Relaxed structures from a DFT study of the aqueous cleavage of the Si-O bond of Si(OSiH3)(OH)2-OSiH3 (a cluster model of SiO2) by HF with H3PO4; 3 further explicit waters, its parts already together

They can include metastable forms and fragments. Learned potentials proposed many of the starting structures.

The reactants' complex (1 F, 18 H, 11 O, 1 P and 3 Si atoms, singlet), relaxed in B3LYP-D4 in a continuum of water:
34
pbc="F F F"
O -0.029 1.339 0.142
Si 0.781 0.389 1.199
O 1.843 -0.59 0.469
O -0.381 -0.46 1.991
Si -1.018 -0.462 3.534
O 1.57 1.272 2.305
Si 2.987 1.649 3.062
F 1.309 2.596 -1.635
O -2.274 0.711 -1.005
P -2.143 -0.138 -2.315
O -1.375 -1.457 -1.955
O -3.64 -0.497 -2.68
O -1.523 0.538 -3.48
O 1.41 -1.344 -2.074
O -1.597 -2.431 0.371
O 1.086 1.002 -3.345
H 0.497 1.877 -0.523
H 1.695 -0.907 -0.461
H -1.542 0.885 3.856
H 0.032 -0.844 4.504
H -2.11 -1.458 3.532
H 3.633 0.413 3.563
H 2.665 2.548 4.193
H 3.893 2.335 2.111
H 1.217 1.826 -2.492
H -1.406 0.955 -0.542
H -1.519 -1.856 -1.007
H -4.153 -0.946 -1.985
H 0.452 -1.558 -2.119
H 1.881 -2.115 -2.427
H -1.195 -1.769 0.974
H -2.519 -2.517 0.663
H 0.1 0.88 -3.473
H 1.374 0.134 -2.951

The products' complex (1 F, 18 H, 11 O, 1 P and 3 Si atoms, singlet), relaxed in B3LYP-D4 in a continuum of water:
34
pbc="F F F"
O -0.087 1.604 -1.201
Si 0.865 2.032 0.045
O 0.04 2.124 1.44
O 2.151 1.085 0.196
Si 3.447 0.209 -0.326
O -0.382 -0.958 -1.85
Si -0.219 -1.563 -3.394
F 1.377 3.522 -0.261
O -2.632 -0.972 -0.565
P -2.908 0.281 0.21
O -2.798 1.578 -0.717
O -4.457 0.265 0.583
O -2.063 0.501 1.452
O 0.936 -2.045 0.32
O 1.132 0.564 3.516
O -0.362 -1.186 2.338
H -0.09 0.654 -1.508
H -0.803 1.587 1.491
H 4.55 1.145 -0.647
H 3.862 -0.699 0.764
H 3.078 -0.559 -1.536
H -1.234 -0.958 -4.291
H -0.382 -3.037 -3.389
H 1.144 -1.201 -3.838
H -1.286 -1.012 -1.389
H 0.874 -3.008 0.224
H -1.865 1.753 -0.996
H 2.084 0.412 3.404
H 0.154 -1.556 1.523
H 0.523 -1.674 -0.496
H -4.736 0.968 1.195
H 0.908 1.283 2.885
H 0.276 -0.57 2.845
H -1.1 -0.572 1.973

An intermediate (1 F, 18 H, 11 O, 1 P and 3 Si atoms, singlet), relaxed in B3LYP-D4 in a continuum of water:
34
pbc="F F F"
O -0.699 -2.834 1.333
Si -0.092 -1.366 0.83
O -0.67 0.096 1.447
O 1.189 -1.271 -0.222
Si 1.49 -1.544 -1.811
O -1.283 -1.34 -0.501
Si -2.439 -2.439 -0.93
F 1.052 -1.368 2.156
O 2.127 3.882 0.025
P 1.547 2.412 -0.095
O 0.832 2.156 1.271
O 0.665 2.259 -1.29
O 2.832 1.544 -0.171
O -2.944 1.552 0.521
O 3.351 -0.048 1.729
O -1.498 0.979 -1.568
H -0.269 -3.206 2.117
H -1.525 0.428 1.108
H 1.007 -2.888 -2.216
H 0.851 -0.527 -2.679
H 2.959 -1.482 -2.001
H -3.453 -2.625 0.135
H -1.853 -3.753 -1.287
H -3.113 -1.879 -2.129
H 2.525 -0.552 1.923
H 1.467 4.59 -0.081
H 0.239 1.323 1.35
H -0.604 1.488 -1.455
H -2.952 2.445 0.901
H -3.869 1.26 0.516
H 3.043 0.915 0.628
H 3.571 0.419 2.55
H -1.356 0.017 -1.229
H -2.129 1.358 -0.88

An intermediate (1 F, 18 H, 11 O, 1 P and 3 Si atoms, singlet), relaxed in B3LYP-D4 in a continuum of water:
34
pbc="F F F"
O -2.134 -2.925 0.622
Si -0.872 -1.899 0.3
O -0.503 -0.678 1.394
O -0.168 -1.838 -1.183
Si 1.274 -2.202 -1.887
O -2.189 -0.727 -0.374
Si -3.718 -0.434 0.282
F 0.294 -2.943 0.964
O 1.244 3.549 0.022
P 0.438 2.277 -0.412
O -0.354 1.843 0.875
O -0.407 2.586 -1.594
O 1.434 1.108 -0.756
O 2.871 3.04 1.976
O 2.917 0.334 1.287
O -1.794 0.503 -2.511
H -1.891 -3.723 1.113
H 0.199 -0.904 2.024
H 2.413 -1.845 -1.011
H 1.336 -3.652 -2.196
H 1.358 -1.433 -3.151
H -3.6 -0.464 1.752
H -4.686 -1.443 -0.197
H -4.106 0.911 -0.196
H 2.481 -0.319 1.858
H 1.868 3.407 0.817
H -0.446 0.846 1.047
H -1.265 1.307 -2.248
H 2.952 2.064 1.881
H 2.474 3.182 2.85
H 2 0.769 0.002
H 3.775 -0.059 1.056
H -1.97 -0.24 -1.288
H -1.225 0 -3.114
